Relaxed structures from a DFT study of these cases:
- bis(ethylcyclopentadienyl)ruthenium adsorbed on a full inhibitor layer of 3-hexyne (bound by hexyne + H* → C6H11*; 3.0 per nm²) on hydroxylated monoclinic ZrO2(-111), with 4.5 bridging OH per nm²
- the reaction O-H* + Ru(EtCp)2 → O-Ru(EtCp)* + EtCpH (Ru(EtCp)2 = bis(ethylcyclopentadienyl)ruthenium) at a full inhibitor layer of 3-hexyne (bound by hexyne + H* → C6H11*; 3.0 per nm²) on hydroxylated monoclinic ZrO2(-111), with 4.5 bridging OH per nm²
- the reaction O-[C6H11]* + Ru(EtCp)2 → O-Ru(EtCp)* + [C6H11]EtCp* (Ru(EtCp)2 = bis(ethylcyclopentadienyl)ruthenium) at a full inhibitor layer of 3-hexyne (bound by hexyne + H* → C6H11*; 3.0 per nm²) on hydroxylated monoclinic ZrO2(-111), with 4.5 bridging OH per nm²
- bis(ethylcyclopentadienyl)ruthenium adsorbed on a full inhibitor layer of 3-hexyne (bound by hexyne + H* → C6H11*; 3.0 per nm²), less one molecule per cell, on hydroxylated monoclinic ZrO2(-111), with 4.5 bridging OH per nm²
- the reaction O-H* + Ru(EtCp)2 → O-Ru(EtCp)* + EtCpH (Ru(EtCp)2 = bis(ethylcyclopentadienyl)ruthenium) at a full inhibitor layer of 3-hexyne (bound by hexyne + H* → C6H11*; 3.0 per nm²), less one molecule per cell, on hydroxylated monoclinic ZrO2(-111), with 4.5 bridging OH per nm²
- the reaction O-[C6H11]* + Ru(EtCp)2 → O-Ru(EtCp)* + [C6H11]EtCp (Ru(EtCp)2 = bis(ethylcyclopentadienyl)ruthenium) at a full inhibitor layer of 3-hexyne (bound by hexyne + H* → C6H11*; 3.0 per nm²), less one molecule per cell, on hydroxylated monoclinic ZrO2(-111), with 4.5 bridging OH per nm²

They can include metastable forms and reference structures, such as a clean host or a free molecule. Learned potentials proposed many of the starting structures, and made any amorphous part.

A slab (C18H42O78Zr36), relaxed in r2SCAN+rVV10 with the first 45 atoms held:
174
Lattice="11.9703 0 0 -4.9808 11.1149 0 0 0 27.5" pbc="T T F"
H 0.136 2.003 6.001
H 6.455 5.707 6.001
H 0.808 9.414 6
H 7.439 2.711 6.131
H 1.79 6.416 6.131
H -3.862 10.115 6.135
O -0.314 2.757 6.399
O 6.005 6.461 6.4
O 0.357 10.167 6.4
O 7.946 3.331 6.665
O 2.297 7.037 6.664
O -3.355 10.739 6.665
O 10.665 0.424 7.316
O 5.014 4.129 7.315
O -0.636 7.834 7.316
O 4.149 0.677 7.63
O 8.146 0.699 7.563
Zr 9.684 2.355 7.648
O -1.501 4.382 7.631
O 2.496 4.404 7.561
Zr 4.033 6.059 7.648
O -3.155 8.109 7.562
O 4.819 8.087 7.63
Zr -1.617 9.764 7.647
Zr 3.741 2.632 8.046
Zr -1.91 6.337 8.046
Zr 4.411 10.042 8.046
Zr 6.226 0.108 8.101
Zr 0.575 3.813 8.1
Zr 6.894 7.518 8.101
O 1.751 2.014 8.175
O 8.07 5.719 8.178
O 2.42 9.424 8.178
Zr 0.501 0.4 8.405
Zr 6.821 4.106 8.405
Zr 1.17 7.811 8.405
O 5.89 2.14 8.743
O 0.24 5.845 8.743
O 6.559 9.55 8.743
O -0.659 2.231 9.026
O 5.661 5.936 9.027
O 0.01 9.641 9.027
O 8.57 3.07 9.241
O 2.919 6.775 9.241
O -2.731 10.48 9.241
O 3.797 3.004 9.992
O -1.866 6.706 9.986
O 4.466 10.422 9.99
O 6.679 0.183 10.321
O 1.025 3.882 10.305
O 7.349 7.596 10.306
O 0.246 0.315 10.546
O 6.571 4.017 10.536
O 0.912 7.727 10.538
Zr -0.095 5.733 10.846
Zr 5.557 2.03 10.858
Zr 6.223 9.44 10.853
O 4.915 7.873 11.042
O 4.255 0.471 11.079
O -1.403 4.17 11.078
Zr 6.053 6.027 11.118
Zr -0.263 2.325 11.162
Zr 0.394 9.739 11.173
Zr 8.623 3.53 11.27
Zr 2.961 7.246 11.268
Zr -2.684 10.961 11.276
O 9.742 1.723 11.418
O 4.102 5.441 11.412
O -1.571 9.15 11.393
Zr 8.425 0.148 11.59
Zr 2.778 3.87 11.581
Zr -2.877 7.582 11.581
O 1.81 1.867 11.896
O 8.122 5.554 11.892
O 2.461 9.263 11.893
O 7.298 1.984 12.098
O 1.645 5.687 12.063
O -4.005 9.404 12.098
O -1.08 6.7 12.417
O 4.595 2.987 12.452
O 5.205 10.303 12.454
O 6.154 6.538 13.121
O -0.205 2.771 13.166
O 0.428 10.118 13.207
O 8.901 3.639 13.498
O 3.26 7.307 13.458
O -2.339 11.046 13.464
O 8.09 0.021 13.696
O 2.474 3.76 13.678
O -3.208 7.467 13.687
Zr 7.859 5.474 14.037
Zr 1.51 1.76 14.057
Zr 2.175 9.149 14.052
O 0.227 0.185 14.271
Zr 7.717 2.008 14.37
Zr 4.565 3.303 14.411
Zr 2.056 5.712 14.388
Zr -1.075 6.99 14.371
Zr -3.551 9.493 14.358
Zr 5.234 10.698 14.404
O 6.6 3.876 14.537
O 0.053 5.155 14.487
O 0.953 7.552 14.54
O 5.726 1.467 14.61
Zr 5.079 7.291 14.614
O 9.821 1.591 14.749
Zr -1.275 3.574 14.72
O 6.471 8.894 14.728
Zr -0.617 10.987 14.796
O 4.163 5.363 14.898
O -1.497 8.969 14.869
O 3.308 1.788 15.097
O -2.344 5.49 15.108
O 3.98 9.096 15.109
O 0.441 2.703 15.735
O 6.649 6.303 15.727
O 1.187 10.094 15.714
H 6.284 5.508 16.137
H 0.964 3.402 16.171
O -3.119 10.465 16.239
H 1.695 10.727 16.238
O 1.927 5.255 16.398
H 8.5 7.709 16.399
O 7.83 1.696 16.474
H 8.564 4.118 16.656
H 11.065 0.43 16.828
H 4.591 10.499 16.838
H 3.861 7.07 16.993
H 3.641 0.999 17.111
C 9.261 3.434 17.134
C -2.168 10.186 17.111
C 8.832 2.133 17.208
H 1.439 7.662 17.241
C 10.248 0.012 17.429
C 2.835 5.26 17.391
C -1.171 11.082 17.404
H 2.908 3.188 17.488
H -1.261 4.95 17.532
C -3.417 7.995 17.451
H -1.276 8.293 17.485
H 7.628 8.523 17.683
H 5.551 2.578 17.815
H 6.151 4.232 17.842
C 3.265 6.637 17.816
C -2.192 8.824 17.772
C 3.302 4.111 17.913
C -1.687 4.074 18.039
H 8.564 7.054 18.002
C 9.464 1.124 18.129
C 2.105 7.585 18.101
H 5.783 0.253 18.155
H -0.844 3.4 18.213
H 5.724 10.46 18.162
H 2.473 8.589 18.32
H 0.184 9.757 18.403
C -0.102 10.811 18.425
C 5.672 3.459 18.45
H 8.646 0.674 18.704
H 3.939 6.587 18.671
H 10.116 1.632 18.84
H -2.112 8.97 18.854
C 4.327 3.953 18.992
H 1.525 7.236 18.957
H 8.832 5.18 19.219
H 6.37 3.198 19.25
C 9.692 4.527 19.377
H 4.478 4.886 19.538
H 3.96 3.235 19.734
C 4.476 0.099 19.846
H 4.263 1.166 19.897
H 9.342 3.667 19.952
H -1.543 5.066 19.979
H -1.404 10.686 20.169
H 0.292 10.994 20.561

A slab (C18H42O78Zr36), relaxed in r2SCAN+rVV10 with the first 45 atoms held:
174
Lattice="11.9703 0 0 -4.9808 11.1149 0 0 0 27.5" pbc="T T F"
H 0.136 2.003 6.001
H 6.455 5.707 6.001
H 0.808 9.414 6
H 7.439 2.711 6.131
H 1.79 6.416 6.131
H -3.862 10.115 6.135
O -0.314 2.757 6.399
O 6.005 6.461 6.4
O 0.357 10.167 6.4
O 7.946 3.331 6.665
O 2.297 7.037 6.664
O -3.355 10.739 6.665
O 10.665 0.424 7.316
O 5.014 4.129 7.315
O -0.636 7.834 7.316
O 4.149 0.677 7.63
O 8.146 0.699 7.563
Zr 9.684 2.355 7.648
O -1.501 4.382 7.631
O 2.496 4.404 7.561
Zr 4.033 6.059 7.648
O -3.155 8.109 7.562
O 4.819 8.087 7.63
Zr -1.617 9.764 7.647
Zr 3.741 2.632 8.046
Zr -1.91 6.337 8.046
Zr 4.411 10.042 8.046
Zr 6.226 0.108 8.101
Zr 0.575 3.813 8.1
Zr 6.894 7.518 8.101
O 1.751 2.014 8.175
O 8.07 5.719 8.178
O 2.42 9.424 8.178
Zr 0.501 0.4 8.405
Zr 6.821 4.106 8.405
Zr 1.17 7.811 8.405
O 5.89 2.14 8.743
O 0.24 5.845 8.743
O 6.559 9.55 8.743
O -0.659 2.231 9.026
O 5.661 5.936 9.027
O 0.01 9.641 9.027
O 8.57 3.07 9.241
O 2.919 6.775 9.241
O -2.731 10.48 9.241
O 3.793 3.017 9.988
O -1.859 6.709 9.987
O 4.472 10.43 9.983
O 6.678 0.182 10.315
O 1.025 3.889 10.308
O 7.353 7.595 10.306
O 0.248 0.318 10.548
O 6.57 4.022 10.535
O 0.909 7.726 10.541
Zr 5.554 2.035 10.849
Zr 6.225 9.436 10.845
Zr -0.093 5.735 10.853
O 4.913 7.872 11.02
O 4.253 0.474 11.052
O -1.405 4.166 11.06
Zr 6.05 6.032 11.124
Zr -0.263 2.329 11.169
Zr 0.391 9.739 11.176
Zr 8.625 3.536 11.27
Zr 2.96 7.251 11.271
Zr -2.68 10.976 11.271
O 9.75 1.721 11.437
O 4.102 5.449 11.426
O -1.568 9.146 11.407
Zr 8.42 0.149 11.573
Zr 2.77 3.879 11.588
Zr -2.868 7.569 11.579
O 1.805 1.884 11.902
O 8.117 5.554 11.894
O 2.455 9.267 11.891
O 7.297 1.989 12.086
O 1.645 5.696 12.073
O -3.997 9.399 12.089
O 4.585 2.994 12.43
O -1.098 6.652 12.44
O 5.178 10.265 12.435
O 6.167 6.575 13.131
O -0.186 2.841 13.175
O 0.423 10.149 13.204
O -2.303 11.071 13.427
O 8.919 3.64 13.489
O 3.296 7.329 13.471
O 8.092 0.025 13.673
O 2.481 3.791 13.7
O -3.196 7.468 13.688
Zr 7.873 5.479 14.043
O 0.213 0.196 14.089
Zr 1.519 1.763 14.077
Zr 2.189 9.175 14.05
Zr 7.708 2.013 14.344
Zr -3.555 9.507 14.287
Zr 4.581 3.317 14.38
Zr 2.074 5.757 14.399
Zr -1.077 7 14.399
O 0.929 7.593 14.375
Zr 5.241 10.707 14.366
O 6.614 3.887 14.52
O 5.713 1.468 14.56
O 0.082 5.176 14.616
Zr 5.098 7.297 14.641
O 9.819 1.578 14.749
Zr -1.268 3.582 14.721
O 6.5 8.931 14.763
Zr -0.636 10.985 14.786
O 4.225 5.361 14.909
O -1.531 8.977 14.908
O 3.32 1.828 15.106
O -2.345 5.469 15.128
O 4.002 9.123 15.129
O 0.373 2.596 15.741
O 6.719 6.351 15.745
O 1.169 10.101 15.727
O -3.131 10.712 16.034
H 6.388 5.578 16.218
H 1.688 10.765 16.206
O 7.706 1.634 16.416
H 0.841 3.078 16.447
O 2.088 5.808 16.403
H 8.343 4.049 16.789
H 0.416 7.816 16.781
H 3.781 0.958 16.954
H 9.399 0.016 17.13
C 8.781 2.035 17.08
C -2.419 10.395 17.113
C 9.1 3.36 17.157
H -0.822 6.581 17.186
H -2.897 8.332 17.258
H 2.564 3.522 17.412
H 6.918 9.579 17.393
C -1.305 11.106 17.448
H -1.047 4.5 17.452
H 10.672 1.163 17.572
C 1.68 5.403 17.598
C -0.054 7.254 17.59
C 9.609 0.936 17.691
C -2.966 9.23 17.887
C 10.156 3.967 18.035
C 1.938 4.152 18.048
H 5.877 1.471 18.247
H -0.566 7.973 18.226
C 7.542 9.461 18.279
C 0.983 6.473 18.393
H 0.381 10.151 18.374
H 9.024 5.759 18.483
H 0.502 1.854 18.608
H -1.271 3.186 18.57
C -0.396 10.884 18.625
H 1.752 7.176 18.738
H 7.165 8.608 18.848
H -2.364 9.04 18.776
H -4.528 10.358 18.894
H 2.175 1.533 19.008
C 9.544 4.962 19.021
C 5.255 1.074 19.054
C 9.268 0.691 19.162
H 8.211 0.446 19.274
H 4.509 1.832 19.307
C 1.289 2.084 19.329
H 0.535 6.045 19.29
C 1.565 3.585 19.387
H -0.95 10.462 19.47
H 4.875 10.977 19.559
H 8.814 4.462 19.662
H -1.667 5.423 19.657
H 9.474 1.577 19.765
H 0.686 4.099 19.787
H 5.892 0.926 19.928
H 2.367 3.761 20.117
H 0.984 1.698 20.305

A slab (C18H42O78Zr36), relaxed in r2SCAN+rVV10 with the first 45 atoms held:
174
Lattice="11.9703 0 0 -4.9808 11.1149 0 0 0 27.5" pbc="T T F"
H 0.136 2.003 6.001
H 6.455 5.707 6.001
H 0.808 9.414 6
H 7.439 2.711 6.131
H 1.79 6.416 6.131
H -3.862 10.115 6.135
O -0.314 2.757 6.399
O 6.005 6.461 6.4
O 0.357 10.167 6.4
O 7.946 3.331 6.665
O 2.297 7.037 6.664
O -3.355 10.739 6.665
O 10.665 0.424 7.316
O 5.014 4.129 7.315
O -0.636 7.834 7.316
O 4.149 0.677 7.63
O 8.146 0.699 7.563
Zr 9.684 2.355 7.648
O -1.501 4.382 7.631
O 2.496 4.404 7.561
Zr 4.033 6.059 7.648
O -3.155 8.109 7.562
O 4.819 8.087 7.63
Zr -1.617 9.764 7.647
Zr 3.741 2.632 8.046
Zr -1.91 6.337 8.046
Zr 4.411 10.042 8.046
Zr 6.226 0.108 8.101
Zr 0.575 3.813 8.1
Zr 6.894 7.518 8.101
O 1.751 2.014 8.175
O 8.07 5.719 8.178
O 2.42 9.424 8.178
Zr 0.501 0.4 8.405
Zr 6.821 4.106 8.405
Zr 1.17 7.811 8.405
O 5.89 2.14 8.743
O 0.24 5.845 8.743
O 6.559 9.55 8.743
O -0.659 2.231 9.026
O 5.661 5.936 9.027
O 0.01 9.641 9.027
O 8.57 3.07 9.241
O 2.919 6.775 9.241
O -2.731 10.48 9.241
O 3.798 3.003 9.994
O -1.863 6.706 9.985
O 4.463 10.421 9.989
O 6.677 0.183 10.322
O 1.027 3.884 10.307
O 7.347 7.593 10.304
O 0.245 0.316 10.545
O 6.571 4.016 10.538
O 0.913 7.727 10.539
Zr -0.094 5.733 10.847
Zr 5.556 2.032 10.861
Zr 6.22 9.44 10.85
O 4.916 7.872 11.047
O 4.256 0.471 11.083
O -1.404 4.171 11.074
Zr 6.055 6.026 11.12
Zr -0.264 2.326 11.16
Zr 0.396 9.739 11.17
Zr 8.623 3.532 11.27
Zr 2.961 7.246 11.269
Zr -2.684 10.961 11.273
O 9.74 1.724 11.417
O 4.101 5.44 11.411
O -1.569 9.151 11.393
Zr 8.423 0.148 11.592
Zr 2.781 3.87 11.585
Zr -2.876 7.581 11.576
O 1.81 1.867 11.893
O 8.123 5.555 11.89
O 2.459 9.262 11.898
O 7.297 1.984 12.103
O 1.647 5.686 12.068
O -4.005 9.403 12.08
O -1.077 6.703 12.416
O 5.198 10.305 12.45
O 4.598 2.986 12.464
O 6.147 6.522 13.128
O -0.206 2.776 13.161
O 0.431 10.122 13.207
O 8.904 3.643 13.499
O 3.259 7.309 13.461
O -2.345 11.044 13.47
O 8.086 0.017 13.7
O 2.481 3.757 13.684
O -3.21 7.466 13.679
Zr 1.506 1.759 14.048
Zr 7.86 5.479 14.039
Zr 2.178 9.148 14.06
O 0.219 0.189 14.253
Zr -3.566 9.485 14.34
Zr 7.719 2.014 14.367
Zr 4.565 3.3 14.427
Zr 2.056 5.71 14.387
Zr -1.075 6.996 14.37
Zr 5.23 10.696 14.4
O 6.601 3.882 14.542
O 0.055 5.157 14.48
O 5.727 1.469 14.621
Zr 5.078 7.287 14.621
O 0.956 7.553 14.555
O 9.817 1.589 14.741
Zr -1.271 3.577 14.72
O 6.452 8.893 14.688
O -1.502 8.978 14.849
Zr -0.61 10.978 14.786
O 4.165 5.37 14.91
O 3.302 1.765 15.103
O -2.339 5.498 15.107
O 3.973 9.092 15.126
O 0.445 2.695 15.726
O 6.695 6.35 15.736
O 1.175 10.097 15.73
H 0.969 3.396 16.16
H 6.379 5.572 16.214
H 1.687 10.737 16.243
O -3.279 10.272 16.276
O 1.919 5.193 16.388
O 7.828 1.72 16.476
H 8.634 4.118 16.618
H 11.081 0.451 16.891
H 4.621 10.506 16.854
H -2.403 7.896 17.026
H 3.416 0.846 17.093
C 9.313 3.421 17.104
H 3.855 6.982 17.149
C -2.312 10.018 17.14
C 8.839 2.139 17.209
H 2.97 3.067 17.312
H 1.444 7.581 17.33
H -1.028 4.791 17.367
C 2.831 5.14 17.372
C -1.344 10.946 17.417
C 10.252 0.026 17.468
H 6.023 3.309 17.542
C 3.336 3.967 17.803
C -2.393 8.671 17.802
C 3.229 6.485 17.912
H 7.418 8.634 17.943
C -1.588 4.051 17.957
C 9.43 1.124 18.148
H 5.984 4.997 18.095
H 5.506 0.407 18.24
C 2.046 7.4 18.221
H 5.711 10.475 18.213
H -0.846 3.308 18.26
H 0.239 9.802 18.306
C 5.806 3.959 18.396
H -1.523 8.495 18.436
C -0.25 10.771 18.436
H 2.396 8.367 18.59
C -3.691 8.561 18.608
H 8.587 0.663 18.674
H 3.87 6.369 18.788
H 10.044 1.625 18.896
C 4.364 3.787 18.883
H 9.059 5.5 18.871
H 1.404 6.954 18.984
H 8.23 7.604 19.129
H 6.533 3.72 19.177
C 9.808 4.768 19.181
H 4.256 2.784 19.303
H -3.759 9.359 19.351
H 4.185 4.478 19.713
H -1.385 5.287 19.746
H 9.314 4.055 19.845
C -0.729 10.919 19.882
H 3.739 0.756 20.031
H -1.435 10.128 20.142
H 0.107 10.869 20.585

A slab (C18H42O78Zr36), relaxed in r2SCAN+rVV10 with the first 45 atoms held:
174
Lattice="11.9703 0 0 -4.9808 11.1149 0 0 0 27.5" pbc="T T F"
H 0.136 2.003 6.001
H 6.455 5.707 6.001
H 0.808 9.414 6
H 7.439 2.711 6.131
H 1.79 6.416 6.131
H -3.862 10.115 6.135
O -0.314 2.757 6.399
O 6.005 6.461 6.4
O 0.357 10.167 6.4
O 7.946 3.331 6.665
O 2.297 7.037 6.664
O -3.355 10.739 6.665
O 10.665 0.424 7.316
O 5.014 4.129 7.315
O -0.636 7.834 7.316
O 4.149 0.677 7.63
O 8.146 0.699 7.563
Zr 9.684 2.355 7.648
O -1.501 4.382 7.631
O 2.496 4.404 7.561
Zr 4.033 6.059 7.648
O -3.155 8.109 7.562
O 4.819 8.087 7.63
Zr -1.617 9.764 7.647
Zr 3.741 2.632 8.046
Zr -1.91 6.337 8.046
Zr 4.411 10.042 8.046
Zr 6.226 0.108 8.101
Zr 0.575 3.813 8.1
Zr 6.894 7.518 8.101
O 1.751 2.014 8.175
O 8.07 5.719 8.178
O 2.42 9.424 8.178
Zr 0.501 0.4 8.405
Zr 6.821 4.106 8.405
Zr 1.17 7.811 8.405
O 5.89 2.14 8.743
O 0.24 5.845 8.743
O 6.559 9.55 8.743
O -0.659 2.231 9.026
O 5.661 5.936 9.027
O 0.01 9.641 9.027
O 8.57 3.07 9.241
O 2.919 6.775 9.241
O -2.731 10.48 9.241
O 3.798 3.005 9.992
O -1.865 6.707 9.986
O 4.465 10.422 9.99
O 6.678 0.183 10.32
O 1.026 3.883 10.305
O 7.349 7.596 10.305
O 0.246 0.315 10.546
O 6.571 4.016 10.537
O 0.912 7.728 10.538
Zr -0.095 5.733 10.846
Zr 5.557 2.03 10.859
Zr 6.223 9.44 10.854
O 4.914 7.873 11.04
O 4.255 0.471 11.079
O -1.404 4.17 11.076
Zr 6.054 6.027 11.118
Zr -0.264 2.325 11.16
Zr 0.395 9.74 11.171
Zr 8.623 3.53 11.271
Zr 2.961 7.248 11.267
Zr -2.684 10.96 11.276
O 9.742 1.722 11.418
O 4.102 5.441 11.413
O -1.57 9.15 11.394
Zr 8.425 0.147 11.592
Zr 2.779 3.871 11.582
Zr -2.877 7.582 11.581
O 1.809 1.867 11.894
O 8.124 5.555 11.89
O 2.459 9.264 11.894
O 7.297 1.982 12.1
O 1.646 5.688 12.063
O -4.005 9.403 12.095
O -1.08 6.7 12.417
O 4.595 2.985 12.456
O 5.204 10.302 12.455
O 6.155 6.541 13.118
O -0.206 2.773 13.163
O 0.432 10.128 13.206
O 8.902 3.638 13.496
O 3.259 7.311 13.455
O -2.343 11.045 13.465
O 8.09 0.02 13.701
O 2.476 3.76 13.679
O -3.207 7.466 13.689
Zr 7.86 5.474 14.034
Zr 1.509 1.76 14.051
Zr 2.176 9.151 14.055
O 0.226 0.186 14.274
Zr 7.719 2.01 14.37
Zr 4.565 3.304 14.415
Zr 2.057 5.715 14.381
Zr -1.075 6.991 14.371
Zr -3.552 9.491 14.363
Zr 5.236 10.697 14.406
O 6.599 3.878 14.53
O 0.054 5.157 14.483
O 0.953 7.555 14.544
O 5.728 1.471 14.622
Zr 5.08 7.29 14.613
O 9.822 1.591 14.748
Zr -1.272 3.576 14.72
O 6.469 8.894 14.726
Zr -0.613 10.988 14.791
O 4.162 5.37 14.894
O -1.492 8.975 14.856
O 3.305 1.781 15.091
O -2.341 5.487 15.105
O 3.978 9.093 15.114
O 0.442 2.704 15.731
O 6.653 6.305 15.721
O 1.178 10.09 15.724
H 6.303 5.508 16.141
H 0.966 3.403 16.166
H 1.684 10.726 16.248
O -3.148 10.403 16.261
O 1.927 5.241 16.39
H 8.523 7.687 16.388
O 7.835 1.716 16.476
H 8.595 4.135 16.675
H 11.065 0.403 16.836
H 4.57 10.502 16.829
H 3.538 0.998 17.133
C 9.284 3.438 17.146
H 3.852 7.052 17.091
C -2.173 10.15 17.117
C 8.844 2.141 17.211
H 1.453 7.649 17.316
C 10.235 -0.001 17.428
H 2.971 3.135 17.353
C 2.842 5.208 17.371
C -3.328 7.91 17.448
H -1.196 8.283 17.394
C -1.222 11.09 17.421
H -1.214 4.934 17.535
H 5.964 3.198 17.575
C -2.117 8.77 17.739
C 3.343 4.044 17.825
H 7.716 8.388 17.772
C 3.249 6.563 17.877
H 8.723 6.94 17.94
C -1.64 4.056 18.039
H 6.072 4.907 18.045
C 9.467 1.122 18.127
H 5.673 0.453 18.207
H -0.8 3.371 18.186
C 2.071 7.48 18.199
H 5.692 10.433 18.16
H 0.293 9.871 18.323
C 5.812 3.904 18.399
C -0.127 10.874 18.43
H 2.425 8.452 18.548
H 8.644 0.683 18.703
H 3.912 6.466 18.738
H 10.127 1.62 18.837
H -1.994 8.886 18.819
C 4.368 3.876 18.908
H 1.444 7.042 18.98
H 6.528 3.643 19.183
H 8.932 5.175 19.272
H 4.194 2.919 19.407
C 9.778 4.497 19.398
H 4.247 4.638 19.683
C -0.568 11.094 19.881
H 3.978 0.97 20.014
H 9.42 3.636 19.966
H -1.43 5.007 19.992
H -1.324 10.368 20.184
H 0.278 11.001 20.567

A slab (C18H42O78Zr36), relaxed in r2SCAN+rVV10 with the first 45 atoms held:
174
Lattice="11.9703 0 0 -4.9808 11.1149 0 0 0 27.5" pbc="T T F"
H 0.136 2.003 6.001
H 6.455 5.707 6.001
H 0.808 9.414 6
H 7.439 2.711 6.131
H 1.79 6.416 6.131
H -3.862 10.115 6.135
O -0.314 2.757 6.399
O 6.005 6.461 6.4
O 0.357 10.167 6.4
O 7.946 3.331 6.665
O 2.297 7.037 6.664
O -3.355 10.739 6.665
O 10.665 0.424 7.316
O 5.014 4.129 7.315
O -0.636 7.834 7.316
O 4.149 0.677 7.63
O 8.146 0.699 7.563
Zr 9.684 2.355 7.648
O -1.501 4.382 7.631
O 2.496 4.404 7.561
Zr 4.033 6.059 7.648
O -3.155 8.109 7.562
O 4.819 8.087 7.63
Zr -1.617 9.764 7.647
Zr 3.741 2.632 8.046
Zr -1.91 6.337 8.046
Zr 4.411 10.042 8.046
Zr 6.226 0.108 8.101
Zr 0.575 3.813 8.1
Zr 6.894 7.518 8.101
O 1.751 2.014 8.175
O 8.07 5.719 8.178
O 2.42 9.424 8.178
Zr 0.501 0.4 8.405
Zr 6.821 4.106 8.405
Zr 1.17 7.811 8.405
O 5.89 2.14 8.743
O 0.24 5.845 8.743
O 6.559 9.55 8.743
O -0.659 2.231 9.026
O 5.661 5.936 9.027
O 0.01 9.641 9.027
O 8.57 3.07 9.241
O 2.919 6.775 9.241
O -2.731 10.48 9.241
O 3.797 3.005 9.992
O -1.864 6.708 9.984
O 4.463 10.418 9.987
O 6.676 0.18 10.32
O 1.027 3.882 10.308
O 7.348 7.592 10.303
O 0.247 0.315 10.544
O 6.569 4.017 10.537
O 0.915 7.728 10.538
Zr -0.094 5.734 10.849
Zr 6.226 9.437 10.847
Zr 5.552 2.031 10.859
O 4.255 0.468 11.086
O -1.403 4.172 11.076
Zr 6.056 6.026 11.125
O 4.918 7.872 11.054
Zr -0.265 2.324 11.16
Zr 0.397 9.737 11.173
Zr 8.623 3.537 11.266
Zr 2.963 7.242 11.269
Zr -2.683 10.953 11.276
O 9.738 1.727 11.41
O 4.102 5.437 11.412
O -1.566 9.151 11.396
Zr 8.422 0.152 11.583
Zr 2.779 3.87 11.583
Zr -2.876 7.58 11.578
O 1.818 1.861 11.893
O 8.12 5.558 11.89
O 2.466 9.257 11.899
O 7.297 1.988 12.089
O 1.651 5.689 12.064
O -4.001 9.401 12.082
O -1.081 6.706 12.413
O 5.208 10.323 12.435
O 4.582 2.972 12.459
O 6.13 6.505 13.137
O -0.207 2.755 13.159
O 0.443 10.134 13.207
O 8.911 3.642 13.495
O 3.27 7.304 13.478
O -2.347 11.039 13.501
O 8.09 0.024 13.69
O 2.484 3.758 13.688
O -3.212 7.452 13.683
Zr 1.515 1.762 14.04
Zr 7.856 5.473 14.042
Zr 2.189 9.151 14.057
O 0.239 0.189 14.303
Zr 7.718 2.027 14.346
Zr 4.558 3.298 14.421
O 0.049 5.152 14.436
Zr 2.05 5.716 14.401
Zr -1.082 6.991 14.37
Zr -3.564 9.459 14.372
Zr 5.242 10.692 14.377
O 6.575 3.894 14.467
O 0.952 7.559 14.535
O 5.732 1.479 14.616
Zr 5.078 7.28 14.637
O 6.44 8.874 14.633
O 9.823 1.579 14.743
Zr -1.267 3.581 14.722
O -1.494 8.975 14.831
Zr -0.598 10.996 14.786
O 4.146 5.351 14.97
O 3.301 1.754 15.146
O -2.338 5.477 15.114
O 3.985 9.119 15.14
O 0.471 2.721 15.707
O 6.697 6.344 15.739
O 1.195 10.1 15.722
H 0.986 3.425 16.146
H 6.394 5.59 16.259
H 1.711 10.686 16.286
O 7.859 2.033 16.435
O 1.822 5.285 16.4
O -3.438 9.983 16.372
H 8.913 4.279 16.945
H 3.432 7.279 16.928
H -0.942 9.461 16.935
H 9.322 0.119 16.998
C 8.995 2.207 17.091
C 9.552 3.449 17.235
C -2.65 10.643 17.193
H 0.958 1.134 17.341
H 5.777 1.29 17.307
H 1.026 7.719 17.347
C -1.308 10.393 17.346
C 2.583 5.418 17.502
H -0.567 4.493 17.579
C 9.589 0.951 17.662
H 10.677 1.025 17.693
C 2.952 6.838 17.818
H 4.273 2.002 17.866
H 2.553 3.387 17.892
C 1.609 0.562 18.008
C 5.067 1.303 18.136
C -1.251 3.817 18.113
C 2.912 4.351 18.249
C 1.742 7.704 18.169
H -0.653 2.934 18.354
H 2.05 8.734 18.358
C -0.477 11.03 18.441
H 2.312 1.259 18.46
H 3.695 6.878 18.615
H 7.073 10.275 18.655
H 0.354 10.353 18.659
H 7.939 0.587 19.024
H 5.593 1.712 19.003
C 9.029 0.647 19.054
H 1.243 7.322 19.062
C -4.201 10.99 19.098
H -2.255 5.431 19.16
H 4.713 4.023 19.374
C -1.689 4.526 19.396
H 4.435 10.811 19.425
H -1.06 11.083 19.368
C 3.675 4.344 19.539
H 0.207 0.608 19.669
H 9.305 1.428 19.764
H -3.558 10.446 19.794
H 9.638 3.883 20
H -0.824 4.816 19.996
H 3.734 5.352 19.955
H 3.044 2.379 20.218
C 3.045 3.412 20.574
H 2.009 3.695 20.772
H 3.595 3.435 21.517
